Relaxed structures from a DFT study of gaseous ZrCl4(PMe3); name: tetrachloro(trimethylphosphine)zirconium

They can include metastable forms and fragments. An ion may have rearranged or come apart. Learned potentials proposed many of the starting structures.

The neutral form of ZrCl4(PMe3) (3 C, 4 Cl, 9 H, 1 P and 1 Zr atoms, singlet), relaxed in ωB97X-D3(BJ):
18
pbc="F F F"
Zr -1.217 -1.089 1.859
Cl -2.376 -2.15 3.617
Cl 0.613 -2.559 1.659
Cl -2.874 -1.177 0.188
Cl -0.802 1.007 2.846
C 0.339 -0.938 -1.656
P 0.128 0.117 -0.195
C 1.811 0.647 0.23
C -0.671 1.617 -0.832
H 0.884 -0.412 -2.454
H 0.893 -1.843 -1.367
H -0.652 -1.24 -2.026
H 1.761 1.363 1.063
H 2.39 -0.229 0.557
H 2.311 1.117 -0.63
H -0.767 2.347 -0.015
H -1.679 1.362 -1.191
H -0.09 2.061 -1.654

The cation of ZrCl4(PMe3) (3 C, 4 Cl, 9 H, 1 P and 1 Zr atoms, charge +1, doublet), relaxed in ωB97X-D3(BJ):
18
pbc="F F F"
Zr -1.395 -1.261 2.143
Cl -2.513 -2.288 3.849
Cl 0.545 -2.419 1.59
Cl -2.711 -1.132 0.23
Cl -0.776 0.907 2.711
C 0.357 -0.964 -1.712
P 0.246 0.223 -0.378
C 1.865 0.677 0.231
C -0.7 1.663 -0.858
H 0.889 -0.49 -2.555
H 0.913 -1.849 -1.376
H -0.652 -1.257 -2.032
H 1.762 1.377 1.072
H 2.404 -0.222 0.56
H 2.421 1.163 -0.589
H -0.793 2.348 -0.005
H -1.697 1.355 -1.199
H -0.167 2.169 -1.682

The anion of ZrCl4(PMe3) (3 C, 4 Cl, 9 H, 1 P and 1 Zr atoms, charge -1, doublet), relaxed in ωB97X-D3(BJ):
18
pbc="F F F"
Zr -1.211 -1.064 1.853
Cl -2.144 -2.28 3.795
Cl 0.635 -2.663 1.5
Cl -2.977 -1.116 0.133
Cl -1.218 1.218 2.756
C 0.348 -0.926 -1.642
P 0.132 0.092 -0.145
C 1.834 0.636 0.219
C -0.637 1.605 -0.812
H 0.888 -0.386 -2.437
H 0.898 -1.838 -1.367
H -0.649 -1.221 -2.001
H 1.796 1.359 1.049
H 2.413 -0.239 0.55
H 2.323 1.099 -0.654
H -0.725 2.34 0.001
H -1.651 1.351 -1.153
H -0.056 2.031 -1.646

The neutral form of ZrCl3(PMe3) (3 C, 3 Cl, 9 H, 1 P and 1 Zr atoms, doublet), relaxed in ωB97X-D3(BJ):
17
pbc="F F F"
Zr -2.43 0.405 0.669
Cl -3.346 2.549 1.117
Cl -2.951 -0.386 -1.517
Cl -1.885 -0.808 2.644
C 1.289 0.527 1.222
P 0.074 -0.004 -0.018
C 0.574 0.838 -1.546
C 0.473 -1.751 -0.317
H 1.09 -0.001 2.165
H 1.183 1.607 1.401
H 2.315 0.312 0.886
H 0.455 1.924 -1.421
H -0.083 0.51 -2.364
H 1.621 0.612 -1.797
H 1.528 -1.879 -0.603
H -0.175 -2.131 -1.119
H 0.268 -2.325 0.599

The cation of ZrCl3(PMe3) (3 C, 3 Cl, 9 H, 1 P and 1 Zr atoms, charge +1, singlet), relaxed in ωB97X-D3(BJ):
17
pbc="F F F"
Zr -2.171 -0.182 1.213
Cl -2.473 2.067 1.535
Cl -3.309 -1.222 -0.484
Cl -1.394 -1.455 2.953
C 1.389 0.75 0.982
P 0.115 0.01 -0.062
C -0.049 1.037 -1.538
C 0.706 -1.613 -0.585
H 1.545 0.129 1.876
H 1.077 1.757 1.294
H 2.333 0.821 0.421
H -0.371 2.049 -1.254
H -0.798 0.6 -2.215
H 0.919 1.097 -2.059
H 1.664 -1.507 -1.115
H -0.03 -2.079 -1.256
H 0.848 -2.259 0.294

The anion of ZrCl3(PMe3) (3 C, 3 Cl, 9 H, 1 P and 1 Zr atoms, charge -1, triplet), relaxed in ωB97X-D3(BJ):
17
pbc="F F F"
Zr 2.112 1.258 -0.427
Cl 2.123 1.122 -2.908
Cl 4.056 0.219 0.709
Cl 1.315 3.415 0.519
C -0.623 -0.062 1.739
P 0.038 -0.029 0.019
C -0.028 -1.824 -0.39
C -1.461 0.554 -0.881
H 0.117 -0.545 2.394
H -1.585 -0.597 1.811
H -0.75 0.978 2.077
H 0.747 -2.348 0.189
H -1.014 -2.268 -0.174
H 0.205 -1.946 -1.458
H -1.641 1.605 -0.607
H -2.358 -0.047 -0.652
H -1.253 0.516 -1.961
